Relaxed structures from a DFT study of gaseous InCpMe; name: (cyclopentadienyl)(methyl)indium

They can include metastable forms and fragments. An ion may have rearranged or come apart. Learned potentials proposed many of the starting structures.

The neutral form of InCpMe (6 C, 8 H and 1 In atoms, doublet), relaxed in ωB97X-D3(BJ):
15
pbc="F F F"
In -1.35 -0.079 0.526
C 1.317 0.15 0.36
C 0.966 -0.885 1.271
C 0.358 -1.936 0.524
C 0.295 -1.52 -0.839
C 0.908 -0.241 -0.933
H 1.808 1.089 0.621
H 1.183 -0.905 2.34
H 0.003 -2.887 0.923
H -0.093 -2.112 -1.67
H 1.022 0.345 -1.846
C -1.583 2.009 -0.23
H -2.577 2.383 0.052
H -0.787 2.615 0.224
H -1.47 1.976 -1.323

The cation of InCpMe (6 C, 8 H and 1 In atoms, charge +1, singlet), relaxed in ωB97X-D3(BJ):
15
pbc="F F F"
In 0.559 -0.092 0.465
C -1.559 0.843 0.011
C -0.662 1.295 -1.009
C -0.221 0.152 -1.751
C -0.846 -1.008 -1.189
C -1.674 -0.582 -0.099
H -2.096 1.475 0.72
H -0.394 2.333 -1.213
H 0.441 0.166 -2.617
H -0.746 -2.031 -1.555
H -2.313 -1.223 0.509
C 2.178 -0.306 1.771
H 2.147 -1.318 2.194
H 3.103 -0.154 1.199
H 2.083 0.449 2.562

The anion of InCpMe (6 C, 8 H and 1 In atoms, charge -1, singlet), relaxed in ωB97X-D3(BJ):
15
pbc="F F F"
In -1.624 0.047 0.727
C 1.094 0.19 0.407
C 1.394 -0.959 1.184
C 1.034 -2.104 0.441
C 0.499 -1.677 -0.797
C 0.541 -0.258 -0.832
H 1.3 1.23 0.677
H 1.813 -0.954 2.195
H 1.095 -3.139 0.788
H 0.117 -2.323 -1.593
H 0.251 0.381 -1.671
C -1.846 2.125 -0.246
H -2.663 2.709 0.221
H -0.915 2.72 -0.18
H -2.09 2.011 -1.321
